Relaxed surfaces of Mg2CrO4 (Fd-3m)

Miller indices refer to the conventional cell with roughly a = 8.3 Å. A slab's termination, or an adsorbate's site, needn't be the most stable one. Unless it was free, the lattice is the bulk crystal's, which may come from another functional.

A (100) slab (6 Cr, 12 Mg and 24 O atoms), relaxed in r2SCAN:
42
Lattice="5.8598 0 0 0 5.8598 0 0 0 26.755" pbc="T T F"
O 3.125 5.785 6.966
O 5.665 5.785 6.966
Mg 1.465 5.789 7.685
Cr 4.395 5.788 8.064
O 1.465 1.324 9.189
O 4.395 1.477 9.173
Mg 0.016 2.86 9.235
Mg 2.914 2.86 9.235
O 4.395 4.241 9.174
O 1.465 4.396 9.19
Cr 1.465 5.789 10.367
Mg 4.395 1.405 11.244
Mg 4.395 4.314 11.245
O 0.023 2.86 11.293
O 2.907 2.86 11.293
O 2.956 5.79 11.322
O 5.834 5.79 11.322
Cr 1.465 2.86 12.368
O 1.465 1.387 13.395
O 4.395 1.387 13.358
O 1.465 4.332 13.395
O 4.395 4.332 13.358
Mg 0 5.79 13.376
Mg 2.93 5.79 13.376
Cr 4.395 2.86 14.385
O 0.026 5.79 15.431
O 2.904 5.79 15.431
Mg 1.465 1.406 15.508
O 2.953 2.86 15.46
O 5.837 2.86 15.46
Mg 1.465 4.314 15.508
Cr 4.395 5.79 16.386
Mg 2.945 2.86 17.517
Mg 5.844 2.86 17.517
O 4.395 1.324 17.563
O 1.465 1.478 17.579
O 1.465 4.242 17.58
O 4.395 4.396 17.564
Cr 1.465 5.79 18.689
Mg 4.395 5.79 19.068
O 0.195 5.791 19.786
O 2.735 5.791 19.786

A (100) slab (12 Cr, 24 Mg and 48 O atoms, net moment 2.8 μB), relaxed in r2SCAN with the first 28 atoms held:
84
Lattice="5.8598 0 0 0 11.7196 0 0 0 25.7169" pbc="T T F"
O 0 0.003 11.308
O 2.93 0.003 11.304
Mg 1.465 1.465 11.306
Mg 4.395 1.465 11.306
O 0 2.927 11.308
O 2.93 2.927 11.304
O 0 5.863 11.308
O 2.93 5.863 11.304
Mg 1.465 7.325 11.306
Mg 4.395 7.325 11.306
O 0 8.787 11.308
O 2.93 8.787 11.304
Cr 2.93 4.395 12.342
Cr 2.93 10.255 12.342
Mg 0 0 13.377
O 1.462 1.465 13.375
O 4.398 1.465 13.375
Mg 0 2.93 13.377
O 1.462 4.395 13.38
O 4.398 4.395 13.38
Mg 0 5.86 13.377
O 1.462 7.325 13.375
O 4.398 7.325 13.375
Mg 0 8.79 13.377
O 1.462 10.255 13.38
O 4.398 10.255 13.38
Cr 2.93 1.465 14.413
Cr 2.93 7.325 14.413
O 0 0.022 7.224
O 0 2.91 7.224
O 2.93 3.23 7.204
Mg 1.403 4.396 7.206
Mg 4.457 4.396 7.206
O 2.93 5.562 7.205
O 0 5.881 7.224
O 0 8.769 7.224
O 2.93 9.089 7.204
Mg 1.403 10.256 7.206
Mg 4.457 10.256 7.206
O 2.93 11.422 7.205
Cr 0 1.466 8.124
Cr 0 7.326 8.124
O 1.436 1.465 9.196
O 4.424 1.465 9.196
Mg 2.93 2.941 9.158
Mg 2.93 5.849 9.158
O 1.436 7.325 9.196
O 4.424 7.325 9.196
Mg 2.93 8.801 9.158
Mg 2.93 11.709 9.158
O 1.432 4.395 9.306
O 4.427 4.395 9.306
O 1.432 10.255 9.306
O 4.427 10.255 9.306
Cr 0 4.395 10.3
Cr 0 10.255 10.3
O 2.93 2.93 15.435
O 0 5.786 15.435
O 2.93 8.79 15.435
O 0 11.646 15.435
O 2.93 0.047 15.507
O 0 2.899 15.512
Mg 1.491 4.396 15.469
Mg 4.369 4.396 15.469
O 2.93 5.907 15.507
O 0 8.759 15.512
Mg 1.491 10.256 15.469
Mg 4.369 10.256 15.469
Cr 0 1.359 16.491
Cr 0 7.218 16.491
Mg 2.93 2.949 17.456
Mg 2.93 8.809 17.456
Mg 2.93 0.052 17.551
O 1.389 1.617 17.632
O 4.471 1.617 17.632
O 1.567 4.417 17.565
O 4.293 4.417 17.565
Mg 2.93 5.912 17.551
O 1.389 7.477 17.632
O 4.471 7.477 17.632
O 1.567 10.277 17.565
O 4.293 10.277 17.565
Cr 0 3.402 17.97
Cr 0 9.262 17.97

A (311) slab (10 Cr, 20 Mg and 40 O atoms, net moment 2 μB), relaxed in r2SCAN with the first 20 atoms held:
70
Lattice="5.8598 0 0 -2.9299 9.7174 0 0 0 26.1905" pbc="T T F"
Mg 4.395 2.209 11.535
O -0.003 3.535 12.157
O 2.933 3.535 12.157
O -1.465 8.394 12.163
O 1.465 8.396 12.159
Cr 1.465 6.626 12.472
Mg 0 0 12.784
Mg 2.93 0 12.784
Mg -1.465 4.859 12.784
Cr 1.465 3.092 13.096
O 1.465 1.321 13.409
O 4.395 1.323 13.405
O -0.003 6.183 13.411
O 2.933 6.183 13.411
Mg -1.465 7.509 14.033
O 1.465 3.977 14.661
O 4.395 3.979 14.657
O -0.003 8.835 14.656
O 2.933 8.835 14.656
Cr 4.395 2.209 14.97
O -1.465 7.59 7.103
O -0.144 2.66 7.228
O 3.074 2.66 7.228
O 1.465 7.886 7.349
Cr -1.465 5.943 7.68
Mg 1.465 3.813 7.779
Mg -0.078 8.831 7.799
Mg 3.008 8.831 7.799
Cr 4.395 2.272 8.083
O 0.082 5.225 8.336
O 2.848 5.225 8.336
O 4.395 0.619 8.38
O 1.465 0.451 8.457
Mg 1.465 6.662 8.85
O 4.395 3.088 9.592
O 1.465 3.077 9.661
O -0.028 7.939 9.688
O 2.958 7.939 9.688
Cr 1.465 1.296 9.978
Mg 0.041 4.466 10.276
Mg 2.889 4.466 10.276
Mg 1.465 9.211 10.295
Cr -1.465 7.485 10.617
O -0.029 0.878 10.898
O 2.959 0.878 10.898
O -1.465 5.685 10.886
O 1.465 5.775 10.901
Mg 1.465 0.441 15.309
Mg 0.001 5.277 15.301
Mg 2.929 5.277 15.301
Cr 1.465 8.4 15.568
O -0.01 1.744 15.866
O 2.94 1.744 15.866
O -1.465 6.604 15.922
O 1.465 6.667 15.968
Mg 1.465 3.059 16.604
O 0.056 4.43 17.183
O 2.874 4.43 17.183
O 1.465 9.32 17.199
O -1.465 9.153 17.29
Cr -1.465 7.387 17.552
Mg -0.011 0.978 17.731
Mg 2.941 0.978 17.731
Mg 1.465 5.668 17.834
Cr 4.395 3.734 17.911
O 1.465 2.002 18.235
O 4.395 2.078 18.517
O -0.006 6.985 18.524
O 2.936 6.985 18.524
Mg 1.465 8.143 18.677

A (211) slab (14 Cr, 28 Mg and 56 O atoms), relaxed in r2SCAN:
98
Lattice="5.8598 0 0 0 14.3536 0 0 0 26.1647" pbc="T T F"
O 3.069 3.992 7.087
O 5.788 3.988 7.087
O 4.427 1.621 7.572
Cr 4.427 3.41 7.759
Mg 1.498 4.865 7.937
O 4.427 8.6 7.999
O 1.499 1.748 8.226
Cr 4.427 6.857 8.206
Mg 3.003 0.675 8.336
Mg 5.852 0.676 8.337
O 1.498 8.645 8.309
O 0.173 13.15 8.615
O 2.825 13.148 8.613
O 0.091 6.085 8.84
O 2.904 6.084 8.84
Mg 2.999 9.534 8.954
Mg 5.856 9.534 8.954
Mg 4.429 12.568 9.371
O 4.427 3.703 9.569
Mg 1.497 7.28 9.637
O 1.498 3.891 9.719
Cr 1.499 12.538 9.663
O 1.497 10.82 9.774
O 4.428 10.731 9.857
Cr 1.499 2.163 9.968
O 0.013 1.235 10.333
O 2.986 1.233 10.332
Mg 0.01 4.952 10.516
Mg 2.986 4.953 10.516
O 3.003 8.398 10.726
O 5.852 8.398 10.726
Mg 4.428 2.42 11.198
O 4.428 12.962 11.314
O 1.498 13.179 11.325
O 4.428 5.996 11.471
O 1.497 6.07 11.463
Mg 1.498 9.465 11.543
Cr 4.427 7.794 11.585
Cr 4.428 11.172 11.621
Mg 0.016 0.027 12.016
Mg 2.981 0.026 12.016
O 0.033 3.594 12.131
O 2.962 3.594 12.13
O 0.074 10.698 12.401
O 2.922 10.698 12.4
O 1.498 1.22 12.861
O 4.428 1.174 12.868
Cr 1.498 3.018 13.02
Mg 4.428 4.786 13.086
Mg 1.498 11.963 13.086
Cr 1.497 6.555 13.152
O 1.498 8.353 13.311
O 4.428 8.399 13.304
O 0.074 13.228 13.771
O 2.922 13.228 13.771
O 0.033 5.979 14.041
O 2.962 5.979 14.041
Mg 0.015 9.546 14.156
Mg 2.981 9.546 14.156
Mg 1.498 0.108 14.629
Cr 4.428 1.779 14.587
Cr 4.428 12.754 14.551
O 1.498 3.502 14.709
O 4.428 3.576 14.701
O 1.498 10.748 14.847
O 4.428 10.964 14.858
Mg 4.428 7.153 14.974
O 3.004 1.175 15.445
O 5.852 1.175 15.446
Mg 0.01 4.62 15.656
Mg 2.986 4.62 15.656
O 0.012 8.338 15.839
O 2.985 8.339 15.839
Cr 1.498 7.41 16.204
O 4.428 13.196 16.314
O 1.498 13.107 16.397
Mg 1.498 2.293 16.535
O 1.498 5.681 16.453
Cr 1.499 11.388 16.509
O 4.428 5.869 16.604
Mg 4.429 11.358 16.8
Mg 2.999 0.038 17.218
Mg 5.857 0.038 17.218
O 0.092 3.489 17.332
O 2.904 3.488 17.332
O 0.173 10.777 17.557
O 2.825 10.778 17.559
Mg 3.004 8.897 17.836
Mg 5.852 8.897 17.836
O 1.498 0.928 17.863
O 1.499 7.824 17.946
Cr 4.428 2.716 17.967
O 4.428 0.973 18.172
Mg 1.499 4.708 18.235
Cr 4.429 6.162 18.413
O 4.428 7.952 18.6
O 3.07 5.581 19.085
O 5.789 5.585 19.086

A (110) slab (8 Cr, 16 Mg and 32 O atoms, net moment 4 μB), relaxed in r2SCAN:
56
Lattice="5.8598 0 0 0 8.287 0 0 0 26.0459" pbc="T T F"
O 4.395 4.399 7.249
O 4.395 0.003 7.317
Mg 4.395 6.298 7.258
Cr 4.395 1.03 8.606
Mg 3.06 4.082 8.615
Mg 5.73 4.082 8.615
O 2.932 6.174 8.605
O 5.858 6.174 8.605
O 3.019 2.04 8.663
O 5.771 2.04 8.663
Cr 1.465 7.139 8.898
Mg 1.465 2.07 10.031
O 1.465 4.126 9.958
Mg 4.395 6.182 10.09
O 4.395 8.281 10.083
O 1.465 0.087 10.197
O 4.395 4.133 10.153
Cr 1.465 5.149 11.488
O 0.016 6.214 11.534
O 2.914 6.214 11.534
Mg 0.003 0.023 11.583
Mg 2.927 0.023 11.583
O 0.016 2.08 11.57
O 2.914 2.08 11.57
Cr 4.395 3.081 11.593
O 1.465 0.016 13.024
Mg 1.465 2.069 13.023
O 1.465 4.15 12.989
O 4.395 4.159 13.022
Mg 4.395 6.212 13.023
O 4.395 0.006 13.056
O 2.946 2.071 14.512
O 5.844 2.071 14.512
Mg 2.933 4.166 14.463
Mg 5.857 4.166 14.463
O 2.946 6.224 14.476
O 5.844 6.224 14.476
Cr 1.465 7.225 14.453
Cr 4.395 1.005 14.558
O 4.395 4.23 15.849
O 1.465 8.277 15.893
Mg 1.465 2.039 15.956
O 1.465 4.137 15.963
Mg 4.395 6.214 16.015
O 4.395 8.269 16.088
Cr 4.395 2.995 17.148
O 0.002 2.03 17.441
O 2.928 2.03 17.441
Cr 1.465 5.174 17.439
O 0.089 6.184 17.383
O 2.841 6.184 17.383
Mg 0.13 8.225 17.431
Mg 2.8 8.225 17.431
O 1.465 4.147 18.729
O 1.465 0.256 18.797
Mg 1.465 2.155 18.788
